Relaxed structures: F-43m BN(100) on R-3m BaSiF6(10-10)

8 cells of BN(100) on 1 of BaSiF6(10-10), with [001] along [0001]; the film is strained by −1.2% and −3.9% in the plane and +1.3% along its normal. The learned potential PET-MAD placed the film on the substrate, for up to three pairs of terminations. DFT then relaxed up to 6 Å on each side of the interface, with the rest of the substrate held and the rest of the film rigid, and the same atoms of each slab alone.

The interface (B64Ba9F54N64Si9), relaxed in r2SCAN+rVV10:
200
Lattice="6.9385 0 0 0 7.1311 0 0 0 48" pbc="T T F"
F 4.619 7.128 6.857
F 6.694 1.175 7.516
F 6.703 5.965 7.517
Si 5.69 0.002 8.151
Ba 2.178 0.002 8.332
F 4.68 1.203 8.879
F 4.688 5.926 8.881
F 0.153 3.567 8.981
F 2.195 2.389 9.517
F 2.198 4.743 9.516
F 6.655 0.005 9.596
Si 1.205 3.567 10.261
Ba 4.721 3.567 10.296
F 2.455 0 11.018
F 0.265 2.373 11.019
F 0.264 4.763 11.018
F 2.275 3.567 11.579
F 4.457 1.182 11.695
F 4.459 5.947 11.696
Si 3.466 0 12.39
Ba 6.924 0.003 12.358
F 2.47 1.187 13.073
F 4.782 3.566 13.075
F 2.47 5.944 13.073
F 4.469 0 13.759
F 6.782 2.378 13.76
F 6.782 4.753 13.76
Ba 2.313 3.566 14.446
Si 5.782 3.566 14.446
F 0.157 0 15.133
F 4.782 2.378 15.132
F 4.782 4.753 15.132
F 2.156 1.187 15.819
F 6.782 3.566 15.817
F 2.156 5.944 15.819
Si 1.156 0 16.505
Ba 4.626 0 16.505
F 0.157 1.187 17.19
F 2.47 3.566 17.192
F 0.157 5.944 17.19
F 2.156 0 17.876
F 4.469 2.378 17.877
F 4.469 4.753 17.877
Ba 0 3.566 18.563
Si 3.469 3.566 18.563
F 2.47 2.378 19.249
F 2.47 4.753 19.249
F 4.783 0 19.25
F 6.782 1.187 19.936
F 4.469 3.566 19.934
F 6.782 5.944 19.936
Ba 2.305 0.003 20.587
Si 5.785 7.13 20.63
F 4.781 1.187 21.299
F 4.788 5.942 21.297
F 0.098 3.606 21.453
F 6.783 0.009 21.998
F 2.084 2.381 22
F 2.139 4.767 21.992
Ba 4.608 3.549 22.67
Si 1.181 3.603 22.772
F 2.715 0.015 23.211
F 0.182 2.434 23.527
F 0.241 4.803 23.518
F 2.261 3.563 24.032
F 4.656 5.902 24.004
F 4.739 1.122 24.055
Si 3.632 7.094 24.602
Ba 0.267 0.117 24.887
F 2.729 1.165 25.292
F 2.633 5.954 25.285
F 4.721 7.014 26.048
B 5.194 6.425 27.389
B 1.904 2.758 27.517
B 5.334 2.783 27.538
B 1.952 6.284 27.568
N 6.211 0.048 27.922
N 1.014 1.861 27.913
N 6.223 3.669 27.936
N 1.019 5.429 27.93
N 2.765 0.096 27.985
N 4.484 1.868 27.955
N 2.762 3.65 27.962
N 4.476 5.436 27.973
B 0.123 6.329 28.849
B 1.885 0.973 28.87
B 5.367 0.966 28.853
B 0.148 2.763 28.856
B 3.623 2.761 28.883
B 1.887 4.536 28.867
B 5.34 4.577 28.856
B 3.632 6.312 28.895
N 1.005 0.09 29.78
N 4.489 0.094 29.796
N 2.755 1.864 29.79
N 6.232 1.862 29.775
N 1.009 3.655 29.781
N 4.484 3.66 29.79
N 2.753 5.423 29.799
N 6.229 5.429 29.787
B 0.152 0.976 30.696
B 3.623 0.977 30.702
B 1.885 2.76 30.7
B 5.355 2.762 30.695
B 0.147 4.546 30.697
B 3.621 4.541 30.705
B 1.881 6.326 30.699
B 5.359 6.326 30.7
N 2.753 0.087 31.61
N 6.222 0.087 31.61
N 1.018 1.869 31.61
N 4.487 1.869 31.61
N 2.753 3.652 31.61
N 6.222 3.652 31.61
N 1.018 5.435 31.61
N 4.487 5.435 31.61
B 1.885 0.978 32.525
B 5.355 0.978 32.525
B 0.151 2.761 32.525
B 3.62 2.761 32.525
B 1.885 4.544 32.525
B 5.355 4.544 32.525
B 0.151 6.326 32.525
B 3.62 6.326 32.525
N 1.018 0.087 33.439
N 4.487 0.087 33.439
N 2.753 1.869 33.439
N 6.222 1.869 33.439
N 1.018 3.652 33.439
N 4.487 3.652 33.439
N 2.753 5.435 33.439
N 6.222 5.435 33.439
B 0.151 0.978 34.353
B 3.62 0.978 34.353
B 1.885 2.761 34.353
B 5.355 2.761 34.353
B 0.151 4.544 34.353
B 3.62 4.544 34.353
B 1.885 6.326 34.353
B 5.355 6.326 34.353
N 2.753 0.087 35.267
N 6.222 0.087 35.267
N 1.018 1.869 35.267
N 4.487 1.869 35.267
N 2.753 3.652 35.267
N 6.222 3.652 35.267
N 1.018 5.435 35.267
N 4.487 5.435 35.267
B 1.885 0.978 36.181
B 5.355 0.978 36.181
B 0.151 2.761 36.181
B 3.62 2.761 36.181
B 1.885 4.544 36.181
B 5.355 4.544 36.181
B 0.151 6.326 36.181
B 3.62 6.326 36.181
N 1.018 0.087 37.095
N 4.487 0.087 37.095
N 2.753 1.869 37.095
N 6.222 1.869 37.095
N 1.018 3.652 37.095
N 4.487 3.652 37.095
N 2.753 5.435 37.095
N 6.222 5.435 37.095
B 0.151 0.978 37.997
B 3.621 0.978 37.997
B 1.886 2.761 37.997
B 5.356 2.761 37.997
B 0.151 4.544 37.997
B 3.621 4.544 37.997
B 1.886 6.327 37.997
B 5.356 6.327 37.997
N 2.746 0.08 38.915
N 6.216 0.08 38.915
N 1.023 1.876 38.914
N 4.493 1.876 38.914
N 2.746 3.646 38.915
N 6.216 3.646 38.915
N 1.023 5.442 38.914
N 4.493 5.442 38.914
B 1.884 0.978 39.827
B 5.354 0.978 39.827
B 0.151 2.76 39.834
B 3.62 2.76 39.834
B 1.884 4.544 39.827
B 5.354 4.544 39.827
B 0.151 6.326 39.834
B 3.62 6.326 39.834
N 2.744 1.877 40.748
N 6.213 1.877 40.748
N 2.744 5.442 40.748
N 6.213 5.442 40.748
N 1.024 0.077 40.751
N 4.493 0.077 40.751
N 1.024 3.643 40.751
N 4.493 3.643 40.751
B 0.148 0.978 41.155
B 3.617 0.978 41.155
B 0.148 4.543 41.155
B 3.617 4.543 41.155

The interface (B64Ba9F54N64Si9), relaxed in r2SCAN+rVV10:
200
Lattice="6.9385 0 0 0 7.1311 0 0 0 50.4" pbc="T T F"
F 4.619 7.128 7.427
F 6.694 1.175 8.085
F 6.703 5.965 8.087
Si 5.69 0.002 8.721
Ba 2.178 0.002 8.902
F 4.68 1.203 9.448
F 4.688 5.926 9.451
F 0.153 3.567 9.55
F 2.195 2.389 10.087
F 2.198 4.743 10.086
F 6.655 0.005 10.166
Si 1.205 3.567 10.831
Ba 4.721 3.567 10.866
F 2.455 0 11.588
F 0.265 2.373 11.589
F 0.264 4.763 11.588
F 2.275 3.567 12.149
F 4.457 1.182 12.265
F 4.459 5.947 12.266
Ba 6.924 0.003 12.928
Si 3.466 0 12.96
F 2.47 1.187 13.643
F 4.782 3.566 13.644
F 2.47 5.944 13.643
F 4.469 0 14.328
F 6.782 2.378 14.33
F 6.782 4.753 14.33
Ba 2.313 3.566 15.016
Si 5.782 3.566 15.016
F 0.157 0 15.703
F 4.782 2.378 15.701
F 4.782 4.753 15.701
F 2.156 1.187 16.389
F 6.782 3.566 16.387
F 2.156 5.944 16.389
Si 1.156 0 17.074
Ba 4.626 0 17.074
F 0.157 1.187 17.76
F 2.47 3.566 17.762
F 0.157 5.944 17.76
F 2.156 0 18.445
F 4.469 2.378 18.447
F 4.469 4.753 18.447
Ba 0 3.566 19.133
Si 3.469 3.566 19.133
F 4.783 0 19.82
F 2.47 2.378 19.819
F 2.47 4.753 19.819
F 6.782 1.187 20.506
F 4.469 3.566 20.504
F 6.782 5.944 20.506
Ba 2.32 0.001 21.193
Si 5.785 -0.001 21.189
F 4.792 1.184 21.873
F 4.789 5.945 21.866
F 0.061 3.578 21.994
F 2.07 2.381 22.533
F 2.071 4.77 22.567
F 6.79 7.127 22.561
Ba 4.558 3.571 23.249
Si 1.135 3.564 23.313
F 2.649 0.024 23.881
F 0.151 2.377 24.045
F 0.152 4.735 24.073
F 4.602 1.231 24.65
F 2.196 3.548 24.586
F 4.622 5.956 24.604
Si 3.599 0.008 25.314
Ba 0.167 7.128 25.268
F 2.594 5.946 25.911
F 2.57 1.152 25.968
F 4.663 0.011 26.637
N 6.935 1.859 28.34
N 0.009 5.465 28.338
N 3.477 1.916 28.369
N 3.41 5.374 28.378
B 0.688 1.171 29.294
B 4.145 1.179 29.282
B 2.776 2.592 29.303
B 6.244 2.569 29.278
B 0.689 4.745 29.28
B 4.14 4.721 29.304
B 2.773 6.13 29.298
B 6.242 6.147 29.287
N 3.465 0.091 30.136
N 6.931 0.092 30.142
N 6.932 3.658 30.126
N 1.727 1.875 30.166
N 5.202 1.874 30.16
N 3.463 3.654 30.167
N 1.72 5.44 30.174
N 5.199 5.443 30.157
B 2.587 0.971 31.074
B 6.055 0.975 31.076
B 0.869 2.776 31.076
B 4.342 2.773 31.08
B 2.584 4.539 31.083
B 6.056 4.538 31.071
B 0.868 6.34 31.081
B 4.34 6.344 31.073
N 1.728 0.091 31.989
N 5.199 0.092 31.988
N 3.464 1.872 31.986
N 6.931 1.875 31.986
N 1.726 3.656 31.991
N 5.2 3.657 31.989
N 3.463 5.441 31.986
N 6.93 5.439 31.986
B 0.861 0.983 32.899
B 4.33 0.983 32.899
B 2.596 2.765 32.899
B 6.065 2.765 32.899
B 0.861 4.548 32.899
B 4.33 4.548 32.899
B 2.596 6.331 32.899
B 6.065 6.331 32.899
N 3.463 0.091 33.813
N 6.932 0.091 33.813
N 1.728 1.874 33.813
N 5.198 1.874 33.813
N 3.463 3.657 33.813
N 6.932 3.657 33.813
N 1.728 5.439 33.813
N 5.198 5.439 33.813
B 2.596 0.983 34.727
B 6.065 0.983 34.727
B 0.861 2.765 34.727
B 4.33 2.765 34.727
B 2.596 4.548 34.727
B 6.065 4.548 34.727
B 0.861 6.331 34.727
B 4.33 6.331 34.727
N 1.728 0.091 35.641
N 5.198 0.091 35.641
N 3.463 1.874 35.641
N 6.932 1.874 35.641
N 1.728 3.657 35.641
N 5.198 3.657 35.641
N 3.463 5.439 35.641
N 6.932 5.439 35.641
B 0.861 0.983 36.556
B 4.33 0.983 36.556
B 2.596 2.765 36.556
B 6.065 2.765 36.556
B 0.861 4.548 36.556
B 4.33 4.548 36.556
B 2.596 6.331 36.556
B 6.065 6.331 36.556
N 3.463 0.091 37.47
N 6.932 0.091 37.47
N 1.728 1.874 37.47
N 5.198 1.874 37.47
N 3.463 3.657 37.47
N 6.932 3.657 37.47
N 1.728 5.439 37.47
N 5.198 5.439 37.47
B 2.596 0.983 38.384
B 6.065 0.983 38.384
B 0.861 2.765 38.384
B 4.33 2.765 38.384
B 2.596 4.548 38.384
B 6.065 4.548 38.384
B 0.861 6.331 38.384
B 4.33 6.331 38.384
N 1.727 0.091 39.302
N 5.196 0.091 39.302
N 3.462 1.874 39.295
N 6.932 1.874 39.295
N 1.727 3.657 39.302
N 5.196 3.657 39.302
N 3.462 5.439 39.295
N 6.932 5.439 39.295
B 0.849 0.995 40.195
B 4.318 0.995 40.195
B 2.606 2.753 40.195
B 6.075 2.753 40.195
B 0.849 4.561 40.195
B 4.318 4.561 40.195
B 2.606 6.318 40.195
B 6.075 6.318 40.195
N 3.461 0.091 41.12
N 6.93 0.091 41.12
N 1.727 1.874 41.14
N 5.196 1.874 41.14
N 3.461 3.656 41.12
N 6.93 3.656 41.12
N 1.727 5.44 41.14
N 5.196 5.44 41.14
B 2.411 0.792 41.975
B 5.88 0.792 41.975
B 1.042 2.956 41.975
B 4.511 2.956 41.975
B 2.411 4.358 41.975
B 5.88 4.358 41.975
B 1.042 6.521 41.975
B 4.511 6.521 41.975
N 1.724 0.093 42.944
N 5.194 0.093 42.944
N 1.724 3.659 42.944
N 5.194 3.659 42.944
